Relaxed structures from a DFT study of these cases:
- Sn on Zn's site near the interface of amorphous Al2O3 on amorphous InGaZn4O7
- Sn on Zn's site with added H near the interface of amorphous Al2O3 on amorphous InGaZn4O7

They can include metastable forms and reference structures, such as a clean host or a free molecule. Learned potentials proposed many of the starting structures, and made any amorphous part.

A periodic cell (Al52Ga11HIn11O155SnZn43, net moment 1 μB), relaxed in r2SCAN:
274
Lattice="11 0 0 0 11 0 0 0 25.5228" pbc="T T T"
Al 3.614 1.365 0.036
Zn 3.556 4.404 0.051
Zn 0.538 1.339 0.203
O 5.509 3.91 0.162
O 8.542 7.752 0.162
Al 10.666 4.579 0.349
Zn 2.212 6.996 0.417
Zn 10.49 7.905 0.445
Zn 5.07 8.646 0.398
Ga 6.631 0.503 0.517
O 6.988 9.733 0.59
In 7.539 5.806 0.673
O 3.192 8.865 0.798
Zn 8.604 2.306 1.428
O 2.97 5.599 1.436
O 5.99 7.199 1.421
O 3.937 1.88 1.691
O 10.4 1.54 1.811
O 7.724 3.974 2.05
O 6.861 1.366 2.121
O 10.828 4.46 2.133
O 0.866 7.595 2.064
In 7.728 8.437 2.126
In 5.673 3.183 2.274
Zn 4.45 6.501 2.374
O 8.671 6.577 2.534
Zn 1.333 5.676 2.58
Zn 2.346 8.893 2.645
Zn 10.697 10.881 2.783
Ga 3.036 0.944 3.035
O 9.526 9.336 2.957
O 1.654 10.677 3.009
Zn 0.312 2.757 3.155
O 4.851 4.856 3.314
Zn 10.479 7.658 3.496
In 8.923 4.797 3.617
O 3.786 7.893 3.602
O 6.946 9.566 3.664
Zn 6.323 0.583 3.822
O 2.136 2.416 3.785
O 4.403 10.949 3.76
O 5.42 2.461 4.402
O 1.919 5.452 4.44
Zn 5.219 8.98 4.416
Ga 8.652 9.995 4.615
O 10.162 3.337 4.687
In 3.394 3.834 4.664
O 10.281 0.145 4.777
Zn 5.722 5.771 4.801
O 0.941 8.38 4.788
O 9.926 6.323 5.009
Zn 2.6 7.266 5.046
O 7.539 5.007 5.244
Zn 1.049 10.335 5.175
O 7.663 0.427 5.341
O 6.357 7.397 5.537
Zn 4.344 0.628 5.617
In 0.335 4.812 5.74
Zn 9.424 1.593 5.847
Ga 8.129 6.848 5.885
O 8.907 8.653 5.867
O 2.489 0.294 6.099
In 6.444 3.26 6.141
O 4.65 4.668 6.064
O 5 9.786 6.192
In 10.789 7.976 6.542
O 1.832 3.587 6.632
O 3.293 7.709 6.784
Zn 1.503 1.657 6.93
Zn 6.63 10.774 6.875
O 5.435 1.462 7.056
O 8.195 2.478 7.094
Zn 5.364 8.133 7.185
Zn 2.933 9.631 7.278
O 0.559 6.186 7.414
O 0.853 9.525 7.374
O 10.705 1.477 7.551
O 8.679 6.787 7.713
Zn 4.675 5.12 7.927
O 6.221 4.009 8.215
Zn 2.341 6.808 8.153
O 6.738 9.582 8.39
Zn 4.193 1.183 8.516
Zn 9.684 2.859 8.462
Ga 1.943 3.821 8.491
O 5.582 6.752 8.503
Zn 0.058 10.818 8.547
Zn 6.946 2.265 8.679
O 2.518 2.094 8.847
Zn 7.28 5.591 8.798
Zn 10.222 5.706 8.875
O 3.833 10.304 8.898
O 3.098 5.121 9.06
In 8.317 8.422 9.07
O 8.786 4.436 9.299
O 0.396 4.011 9.438
O 9.511 10.054 9.584
O 2.344 7.713 9.802
O 5.661 1.344 9.889
O 8.537 1.984 10.005
Zn 5.669 10.21 10
O 1.097 10.913 10.222
O 10.366 7.067 10.268
Zn 5.539 7.302 10.344
O 7.516 7.043 10.408
In 2.808 9.606 10.632
Ga 8.527 0.281 10.665
In 2.046 1.674 10.898
Ga 8.379 3.633 10.985
Zn 3.496 5.142 11.014
Ga 1.035 7.242 10.951
O 4.729 8.86 11.198
Ga 5.389 2.417 11.32
Zn 10.729 9.804 11.287
O 7.143 10.335 11.298
O 3.649 3.164 11.385
O 6.584 3.83 11.356
Zn 0.279 4.4 11.389
O 3.36 0.316 11.824
Zn 8.912 6.861 11.799
O 9.47 4.836 11.894
O 4.898 6.171 11.87
O 1.683 5.761 11.97
O 1.19 8.732 12.027
O 9.712 0.242 12.076
O 0.637 2.629 12.134
O 9.373 8.603 12.654
Zn 6.332 5.207 12.786
O 8.488 2.535 12.925
Zn 4.802 7.912 12.896
Ga 10.154 1.749 12.958
Zn 7.764 9.64 12.985
O 5.584 1.573 13.109
Al 4.014 0.596 13.397
O 7.87 6.263 13.54
Sn 4.204 3.604 13.717
Al 1.929 6.185 13.743
Zn 10.972 8.607 13.691
Zn 8.938 4.632 13.831
O 3.153 7.479 13.964
O 3.112 1.906 14.124
O 6.335 8.451 14.076
Ga 7.138 2.174 14.152
Zn 1.314 2.783 14.169
O 2.44 4.572 14.336
O 0.095 1.244 14.398
O 0.416 6.834 14.369
O 4.169 10.088 14.357
O 10.522 3.889 14.494
O 6.808 4.026 14.476
O 7.213 10.797 14.581
O 1.249 9.682 14.778
Al 7.533 7.35 14.921
Al 2.847 8.951 14.941
H 4.188 6.385 15.239
Al 5.772 9.872 15.227
Al 0.341 0.002 15.545
O 7.861 1.889 15.879
O 4.31 5.718 15.94
O 8.926 7.887 15.87
O 4.674 3.328 16.043
Al 6.104 4.712 16.026
O 9.705 10.425 15.987
Al 8.126 0.178 16.053
O 6.672 6.43 16.14
Al 0.321 6.751 16.136
Al 10.741 3.895 16.193
Al 2.812 4.478 16.221
O 1.454 3.272 16.311
O 1.899 6.053 16.382
O 5.336 0.253 16.535
O 3.163 8.473 16.595
O 10.18 5.535 16.725
O 6.29 8.963 16.67
O 0.926 0.559 17.023
Al 9.699 8.961 16.994
Al 4.853 1.873 17.088
O 7.497 4.249 17.089
O 0.335 8.269 17.087
O 9.874 2.967 17.335
Al 3.399 6.486 17.51
Al 1.597 2.009 17.571
Al 7.997 2.589 17.568
Al 8.675 5.412 17.683
Al 6.381 7.48 17.743
O 7.707 10.978 17.779
O 3.298 1.594 17.917
Al 1.927 8.733 17.856
O 3.189 4.667 17.982
Al 6.031 10.274 17.981
O 6.165 2.42 18.189
O 5.001 6.537 18.385
O 7.758 6.646 18.549
O 2.433 7.299 18.708
O 9.484 9.453 18.693
O 2.22 10.116 18.862
O 1.113 2.943 18.982
O 5.896 8.828 19.05
O 8.778 1.914 19.115
Al 10.202 3.094 19.177
O 9.193 4.622 19.227
Al 8.924 0.146 19.267
O 5.095 0.192 19.337
Al 3.337 0.429 19.281
Al 2.538 4.188 19.558
Al 5.748 3.118 19.739
O 3.952 3.074 20.138
O 6.444 4.721 20.068
O 1.132 5.325 20.065
Al 5.177 5.955 20.057
Al 9.995 8.547 20.098
Al 8.134 5.675 20.213
O 0.72 8.454 20.181
O 10.674 0.286 20.277
Al 1.988 7.008 20.38
O 9.29 7.049 20.484
Al 1.184 10.189 20.452
O 3.569 5.572 20.633
Al 5.01 8.662 20.577
O 7.753 10.799 20.582
O 2.452 0.465 20.823
Al 6.113 0.356 20.894
O 10.526 3.044 20.988
O 3.291 8.357 21.015
O 5.946 2.089 21.162
O 5.845 7.174 21.171
Al 0.551 4.405 21.435
Al 10.745 1.44 21.707
O 9.534 9.224 21.681
O 5.286 9.996 21.666
Al 4.299 2.624 21.876
O 2.165 3.795 22.031
O 8.348 5.592 22.058
O 1.821 6.651 22.16
Al 9.021 7.332 22.221
Al 8.395 10.492 22.262
O 0.941 10.112 22.385
O 9.226 1.139 22.544
Al 3.277 5.34 22.518
Al 2.352 0.341 22.619
O 3.981 1.148 22.787
O 4.712 4.095 22.813
Al 2.973 8.08 22.785
O 6.825 0.333 22.997
O 1.073 1.642 22.953
O 10.763 4.852 22.967
O 7.611 7.991 22.992
Al 5.967 7.235 23.085
O 4.208 6.83 23.156
O 10.433 7.519 23.294
O 7.54 3.396 23.387
Al 8.94 4.601 23.354
Al 10.609 9.338 23.403
Al 5.061 10.563 23.404
O 3.251 9.852 23.502
Al 7.884 1.679 23.559
Al 0.81 6.369 23.683
Al 1.644 3.281 23.778
O 8.953 9.965 23.929
Al 6.033 4.238 24.004
O 2.268 5.097 24.09
O 5.733 8.873 24.105
O 6.536 5.899 24.198
O 1.934 7.872 24.25
Al 7.684 8.901 24.573
O 3.036 2.753 24.736
Al 2.111 9.582 25.032
O 5.037 0.414 25.092
O 0.394 3.172 25.103
O 9.057 4.73 25.131
O 0.289 9.55 25.109
O 7.99 1.491 25.279
O 0.322 6.147 25.433
O 2.166 0.344 25.472

A periodic cell (Al52Ga11HIn11O155SnZn43, net moment 1 μB), relaxed in r2SCAN:
274
Lattice="11 0 0 0 11 0 0 0 25.5228" pbc="T T T"
Al 3.624 1.361 0.021
Zn 3.56 4.398 0.051
Zn 0.552 1.341 0.187
O 5.514 3.906 0.164
O 8.55 7.747 0.166
Al 10.676 4.578 0.349
Zn 2.221 6.984 0.404
Zn 5.082 8.636 0.397
Ga 6.634 0.495 0.522
Zn 10.498 7.898 0.455
O 6.993 9.724 0.59
In 7.548 5.804 0.683
O 3.201 8.86 0.787
Zn 8.606 2.304 1.416
O 2.981 5.599 1.434
O 5.997 7.199 1.431
O 3.947 1.878 1.676
O 10.412 1.549 1.797
O 6.868 1.362 2.118
O 7.742 3.973 2.05
O 10.848 4.458 2.134
O 0.881 7.592 2.081
In 7.741 8.437 2.133
In 5.691 3.192 2.276
Zn 4.454 6.505 2.385
O 8.672 6.573 2.54
Zn 1.353 5.67 2.59
Zn 2.369 8.892 2.627
Zn 10.679 10.883 2.743
Ga 3.053 0.958 3.024
O 9.546 9.328 2.962
O 1.661 10.684 2.984
Zn 0.326 2.754 3.16
O 4.852 4.863 3.318
Zn 10.505 7.662 3.518
In 8.944 4.794 3.621
O 3.797 7.907 3.61
O 6.971 9.597 3.656
O 2.155 2.414 3.795
O 4.4 10.97 3.786
Zn 6.324 0.625 3.852
O 5.483 2.495 4.376
Zn 5.266 8.967 4.403
O 1.942 5.456 4.452
Ga 8.665 10.01 4.622
O 10.188 3.34 4.697
In 3.417 3.829 4.69
O 10.294 0.161 4.758
Zn 5.757 5.745 4.798
O 0.958 8.403 4.828
O 9.953 6.333 5.011
Zn 1.081 10.364 5.036
Zn 2.617 7.273 5.062
O 7.573 4.998 5.257
O 7.691 0.452 5.35
O 6.384 7.387 5.509
Zn 4.296 0.541 5.66
In 0.363 4.807 5.755
Zn 9.447 1.597 5.873
Ga 8.155 6.845 5.877
O 8.921 8.67 5.883
O 2.434 0.21 6.133
O 4.682 4.665 6.083
In 6.462 3.246 6.164
O 5.069 9.764 6.177
O 1.867 3.561 6.63
In 10.805 7.977 6.57
O 3.287 7.697 6.816
Zn 6.642 10.817 6.883
O 5.397 1.471 7.006
Zn 1.525 1.634 6.973
O 8.228 2.49 7.132
Zn 5.33 8.118 7.15
Zn 2.848 9.592 7.339
O 0.589 6.169 7.42
O 10.716 1.453 7.573
O 0.856 9.375 7.622
O 8.728 6.794 7.704
Zn 4.721 5.147 7.948
O 6.267 4.034 8.235
Zn 2.335 6.808 8.216
O 6.78 9.713 8.446
Zn 4.239 1.173 8.527
Zn 9.747 2.865 8.521
Ga 2.016 3.809 8.493
O 5.652 6.788 8.481
Zn 0.064 10.819 8.594
Zn 7.045 2.325 8.736
O 2.549 2.068 8.841
Zn 7.344 5.601 8.816
Zn 10.284 5.706 8.914
O 3.864 10.284 8.869
In 8.328 8.477 8.969
O 3.149 5.113 9.08
O 0.451 3.99 9.426
O 8.834 4.451 9.374
O 9.511 10.064 9.648
O 5.719 1.402 9.871
O 2.482 7.616 9.918
O 8.614 2.011 10.068
Zn 5.696 10.26 10.061
O 10.517 7.066 10.286
Zn 5.584 7.364 10.313
O 1.144 10.929 10.252
O 7.583 7.109 10.364
In 2.844 9.58 10.595
Ga 8.542 0.305 10.725
In 2.112 1.679 10.926
Ga 8.456 3.648 11.1
Zn 3.536 5.168 11.088
Ga 1.151 7.194 11.08
O 4.78 8.877 11.22
Ga 5.398 2.502 11.272
O 3.674 3.18 11.342
Zn 10.773 9.825 11.289
O 6.64 3.869 11.409
Zn 0.398 4.391 11.375
O 7.111 10.472 11.408
O 3.533 0.297 11.669
Zn 9.008 6.934 11.669
O 5.025 6.216 11.828
O 9.595 4.922 11.889
O 1.205 8.762 12.042
O 9.727 0.211 12.142
O 0.63 2.601 12.117
O 1.76 5.715 12.098
O 9.367 8.555 12.72
Zn 6.486 5.291 12.777
O 8.492 2.547 12.89
Zn 4.793 7.88 12.922
Ga 10.157 1.757 12.984
H 4.634 4.658 12.989
Zn 7.79 9.656 13.006
O 5.54 1.721 13.162
Al 4.066 0.508 13.288
O 7.955 6.209 13.661
Zn 0.018 8.569 13.688
Zn 9.634 5.285 13.827
O 3.015 1.752 13.892
O 3.091 7.516 13.898
Sn 4.268 3.341 13.972
Al 2.022 6.091 14.011
O 6.377 8.437 14.09
Ga 7.207 2.297 14.166
Zn 1.32 2.756 14.169
O 0.303 6.686 14.321
O 4.216 10.062 14.319
O 0.073 1.242 14.44
O 2.523 4.396 14.353
O 10.558 3.84 14.519
O 6.344 3.943 14.555
O 7.202 10.806 14.593
O 1.256 9.652 14.797
Al 7.606 7.401 14.946
Al 2.878 8.941 14.922
Al 5.801 9.843 15.247
Al 0.343 10.979 15.557
O 7.884 1.914 15.855
O 9.075 7.807 15.867
Al 8.138 0.193 16.04
O 4.205 2.94 15.963
O 9.696 10.394 15.975
Al 6.111 4.92 16.083
O 4.404 5.438 16.059
O 1.959 6.051 16.121
Al 0.308 6.726 16.135
Al 10.742 3.816 16.226
O 6.734 6.547 16.186
Al 2.886 4.332 16.254
O 1.424 3.216 16.371
O 5.301 0.174 16.572
O 3.238 8.482 16.568
O 6.463 9.004 16.692
O 10.235 5.477 16.766
O 7.511 4.281 17.045
Al 9.753 8.947 16.997
O 0.892 0.506 17.063
Al 4.748 1.752 17.128
O 0.388 8.242 17.084
O 9.834 2.921 17.363
Al 3.497 6.402 17.407
Al 1.558 1.956 17.635
Al 7.96 2.591 17.564
Al 8.7 5.412 17.697
O 7.727 0.075 17.781
Al 6.421 7.515 17.778
Al 2 8.684 17.83
O 3.24 1.524 18.022
O 3.083 4.647 18.012
Al 6.085 10.288 18
O 6.084 2.472 18.108
O 5.036 6.545 18.391
O 7.787 6.648 18.569
O 2.456 7.206 18.622
O 9.475 9.448 18.683
O 2.254 10.044 18.878
O 1.061 2.905 19.033
O 5.914 8.839 19.05
O 8.712 1.945 19.171
Al 10.163 3.083 19.211
O 9.187 4.62 19.238
O 5.131 0.204 19.348
Al 8.931 0.169 19.273
Al 3.357 0.347 19.326
Al 2.497 4.159 19.59
Al 5.726 3.11 19.71
O 6.437 4.707 20.052
O 1.106 5.318 20.068
Al 5.17 5.941 20.052
Al 9.996 8.528 20.088
O 3.946 3.077 20.155
Al 8.126 5.671 20.222
O 0.724 8.421 20.157
O 10.677 0.285 20.268
Al 2.008 6.974 20.33
O 9.301 7.032 20.496
Al 1.183 10.152 20.45
O 3.558 5.572 20.631
Al 5.024 8.644 20.573
O 7.764 10.776 20.578
O 2.448 0.42 20.835
Al 6.137 0.354 20.923
O 10.488 3.051 21.027
O 3.301 8.336 20.981
O 5.963 2.093 21.141
O 5.858 7.158 21.163
Al 0.521 4.416 21.442
Al 10.748 1.437 21.709
O 9.547 9.212 21.675
O 5.287 9.982 21.66
Al 4.332 2.616 21.874
O 2.139 3.806 22.021
O 8.336 5.587 22.066
O 1.82 6.655 22.142
Al 9.027 7.324 22.224
Al 8.408 10.476 22.256
O 0.94 10.091 22.387
O 9.233 1.12 22.545
Al 3.271 5.34 22.509
Al 2.354 0.327 22.623
O 3.991 1.139 22.776
O 4.712 4.091 22.815
Al 2.966 8.069 22.758
O 1.081 1.632 22.949
O 6.825 0.332 22.968
O 10.753 4.869 22.977
O 7.614 7.988 22.989
O 4.21 6.83 23.142
Al 5.971 7.228 23.082
O 10.431 7.516 23.306
O 7.541 3.389 23.393
Al 8.937 4.599 23.36
Al 10.612 9.328 23.409
Al 5.062 10.546 23.399
O 3.256 9.841 23.488
Al 7.888 1.671 23.551
Al 0.814 6.37 23.677
Al 1.652 3.28 23.767
O 8.954 9.956 23.927
Al 6.035 4.237 24.007
O 2.273 5.097 24.085
O 5.739 8.868 24.104
O 6.536 5.899 24.204
O 1.939 7.866 24.24
Al 7.689 8.891 24.575
O 3.044 2.751 24.725
Al 2.117 9.572 25.021
O 5.047 0.406 25.081
O 0.402 3.174 25.092
O 9.062 4.725 25.137
O 0.295 9.542 25.115
O 7.993 1.474 25.271
O 2.176 0.339 25.448
O 0.333 6.148 25.436

A periodic cell (Al52Ga11HIn11O155SnZn43, charge +1), relaxed in r2SCAN:
274
Lattice="11 0 0 0 11 0 0 0 25.5228" pbc="T T T"
O 2.189 0.33 0.012
Al 3.63 1.361 0.045
Zn 3.577 4.398 0.052
Zn 0.558 1.332 0.196
O 5.531 3.91 0.172
O 8.56 7.751 0.18
Al 10.695 4.581 0.356
Zn 2.267 6.965 0.36
Zn 10.519 7.907 0.435
Zn 5.093 8.643 0.394
Ga 6.649 0.507 0.522
O 7.006 9.736 0.596
In 7.56 5.817 0.669
O 3.209 8.843 0.788
Zn 8.61 2.333 1.415
O 2.99 5.605 1.442
O 6.008 7.201 1.442
O 3.954 1.899 1.698
O 10.413 1.572 1.818
O 6.871 1.381 2.125
O 7.749 4 2.073
O 10.852 4.48 2.144
O 0.854 7.619 2.097
In 7.735 8.45 2.135
In 5.695 3.208 2.279
Zn 4.452 6.529 2.388
Zn 1.343 5.717 2.57
O 8.698 6.608 2.576
Zn 2.348 8.902 2.603
Zn 10.662 10.905 2.757
Ga 3.038 0.973 3.025
O 9.522 9.36 2.97
O 1.649 10.694 3.009
Zn 0.316 2.788 3.163
O 4.859 4.887 3.328
Zn 10.467 7.677 3.532
O 3.774 7.925 3.615
In 8.917 4.834 3.657
O 6.937 9.594 3.663
O 4.381 0 3.807
Zn 6.302 0.635 3.847
O 2.145 2.438 3.797
O 5.469 2.516 4.387
O 1.933 5.49 4.44
Zn 5.223 9.001 4.415
Ga 8.636 10.018 4.617
O 10.176 3.38 4.702
In 3.403 3.862 4.661
O 10.272 0.173 4.773
Zn 5.73 5.777 4.825
O 0.909 8.409 4.86
Zn 1.068 10.367 5.037
O 9.922 6.337 5.069
Zn 2.592 7.321 5.074
O 7.544 5.032 5.294
O 7.658 0.45 5.357
O 6.347 7.407 5.567
Zn 4.268 0.581 5.68
In 0.355 4.85 5.73
Zn 9.411 1.585 5.891
O 8.898 8.669 5.857
Ga 8.111 6.876 5.965
O 2.406 0.222 6.143
O 4.638 4.678 6.084
In 6.438 3.266 6.174
O 5.007 9.796 6.187
O 1.807 3.582 6.604
In 10.745 8.015 6.611
O 3.278 7.718 6.828
Zn 6.609 10.823 6.887
O 5.383 1.491 7.033
Zn 1.498 1.642 6.983
O 8.191 2.494 7.129
Zn 5.351 8.169 7.188
O 0.539 6.184 7.415
Zn 2.868 9.625 7.368
O 10.686 1.44 7.56
O 0.878 9.336 7.669
O 8.641 6.896 7.813
Zn 4.679 5.173 7.944
O 6.231 4.071 8.223
Zn 2.253 6.858 8.192
O 6.655 9.636 8.404
Zn 9.724 2.846 8.515
Ga 1.986 3.837 8.459
Zn 4.254 1.24 8.584
O 5.587 6.82 8.552
Zn 0.029 10.794 8.572
O 2.535 2.099 8.787
Zn 7.003 2.372 8.768
Zn 7.284 5.616 8.899
Zn 10.226 5.709 8.896
O 3.825 10.357 8.931
O 3.083 5.164 9.053
O 8.817 4.437 9.336
In 8.125 8.5 9.254
O 0.424 3.965 9.396
O 9.501 10.052 9.625
O 2.644 7.7 9.89
O 5.725 1.411 9.955
O 8.576 2.001 10.038
Zn 4.766 7.447 10.13
Zn 5.66 10.298 10.073
O 1.098 -0.001 10.23
O 10.653 7.064 10.213
O 7.604 6.918 10.546
Ga 8.571 0.319 10.745
In 2.794 9.741 10.696
In 2.076 1.739 10.887
Ga 1.266 7.239 11.027
Ga 8.457 3.632 11.091
Zn 3.48 5.065 11.124
O 3.672 3.158 11.24
O 7.262 10.163 11.214
O 6.644 3.967 11.31
Zn 0.424 4.407 11.333
O 4.707 8.992 11.286
Zn 10.747 9.896 11.307
Ga 5.43 2.544 11.382
Zn 9.248 6.946 11.63
O 4.832 6.278 11.745
O 9.625 4.925 11.829
O 3.383 0.406 11.87
O 1.748 5.748 12.05
Zn 6.675 5.844 12.01
O 1.224 8.809 11.98
O 9.749 0.327 12.151
O 0.689 2.662 12.151
O 9.433 8.605 12.624
O 8.46 2.558 12.806
Zn 4.74 7.89 12.939
Zn 7.774 9.574 12.991
O 5.709 1.586 13.092
Ga 10.173 1.894 13.062
Al 4.13 0.607 13.421
O 7.929 6.173 13.611
Zn 0.055 8.636 13.644
Zn 9.668 5.258 13.755
Sn 4.328 3.675 13.879
O 3.013 7.543 13.864
Al 1.905 6.152 13.987
Ga 7.192 2.325 14.127
H 7.299 4.847 14.131
O 6.349 8.336 14.092
O 3.261 1.875 14.221
Zn 1.476 2.643 14.163
O 0.144 6.69 14.162
O 2.428 4.461 14.308
O 0.19 1.172 14.372
O 10.423 3.666 14.412
O 4.231 10.047 14.351
O 6.782 4.125 14.588
O 7.249 10.66 14.574
O 1.261 9.607 14.84
Al 2.894 8.924 14.949
Al 7.558 7.295 14.98
Al 5.825 9.773 15.247
Al 0.356 10.963 15.565
O 7.86 1.866 15.805
O 9.122 7.737 15.843
Al 8.138 0.157 16.001
O 4.939 3.132 15.96
O 4.279 5.539 15.999
O 1.706 6.141 15.977
Al 0.017 6.785 16.008
O 9.708 10.369 15.965
Al 10.658 3.733 16.122
Al 2.638 4.606 16.182
Al 5.968 4.727 16.184
O 6.741 6.387 16.225
O 1.4 3.261 16.294
O 5.367 0.114 16.558
O 10.093 5.388 16.606
O 3.246 8.394 16.588
O 6.531 8.914 16.68
O 0.906 0.557 17.039
Al 9.713 8.944 17.014
Al 4.899 1.762 17.056
O 0.327 8.215 17.088
O 7.419 4.166 17.187
O 9.827 2.853 17.328
Al 3.582 6.491 17.434
Al 1.623 2.001 17.552
Al 7.957 2.485 17.589
Al 8.645 5.31 17.674
O 7.761 0.054 17.76
Al 6.473 7.439 17.79
Al 1.944 8.633 17.822
O 3.323 1.548 17.879
O 3.002 4.727 17.922
Al 6.12 10.236 17.995
O 6.158 2.298 18.224
O 5.093 6.466 18.41
O 7.843 6.606 18.575
O 2.487 7.204 18.639
O 9.456 9.423 18.7
O 2.235 10.046 18.804
O 1.117 2.909 18.971
O 5.942 8.78 19.037
Al 3.354 0.352 19.222
O 8.766 1.912 19.189
Al 10.21 3.048 19.175
O 9.257 4.594 19.217
O 5.107 0.109 19.335
Al 8.951 0.145 19.289
Al 2.512 4.178 19.515
Al 5.768 3.09 19.732
O 3.963 3.109 20.097
O 6.488 4.684 20.09
O 1.145 5.298 20.08
Al 5.22 5.917 20.098
O 0.747 8.413 20.128
Al 10.017 8.51 20.093
Al 8.201 5.632 20.219
O 10.689 0.254 20.26
Al 2.038 6.963 20.34
Al 1.207 10.147 20.404
O 9.343 7.009 20.511
O 3.586 5.58 20.633
Al 5.037 8.648 20.569
O 7.751 10.77 20.578
O 2.472 0.423 20.77
Al 6.11 0.339 20.887
O 10.559 3.014 20.994
O 3.31 8.346 20.982
O 5.92 2.065 21.159
O 5.869 7.165 21.183
Al 0.576 4.372 21.441
Al 10.763 1.406 21.701
O 9.553 9.204 21.674
O 5.306 9.972 21.675
Al 4.272 2.636 21.851
O 2.201 3.767 22.046
O 8.373 5.567 22.074
O 1.84 6.646 22.146
Al 9.039 7.31 22.231
Al 8.401 10.468 22.256
O 0.967 10.078 22.351
O 9.241 1.113 22.535
Al 3.297 5.342 22.516
Al 2.373 0.318 22.571
O 3.979 1.147 22.767
O 4.729 4.093 22.81
Al 2.978 8.079 22.757
O 6.839 0.321 23.008
O 1.093 1.608 22.953
O 10.796 4.827 22.979
O 7.631 7.976 23.005
Al 5.981 7.234 23.091
O 4.22 6.839 23.157
O 10.446 7.506 23.309
O 7.563 3.381 23.404
Al 8.97 4.577 23.365
Al 10.629 9.326 23.384
Al 5.077 10.564 23.402
O 3.264 9.855 23.498
Al 7.906 1.66 23.558
Al 0.829 6.362 23.671
Al 1.664 3.264 23.779
O 8.973 9.952 23.924
Al 6.051 4.229 24.001
O 2.292 5.098 24.095
O 5.755 8.871 24.113
O 6.543 5.895 24.212
O 1.945 7.876 24.233
Al 7.703 8.898 24.577
O 3.051 2.746 24.746
Al 2.13 9.583 25.022
O 5.054 0.417 25.096
O 0.414 3.165 25.111
O 9.081 4.726 25.146
O 0.308 9.558 25.097
O 8.02 1.481 25.285
O 0.355 6.149 25.441
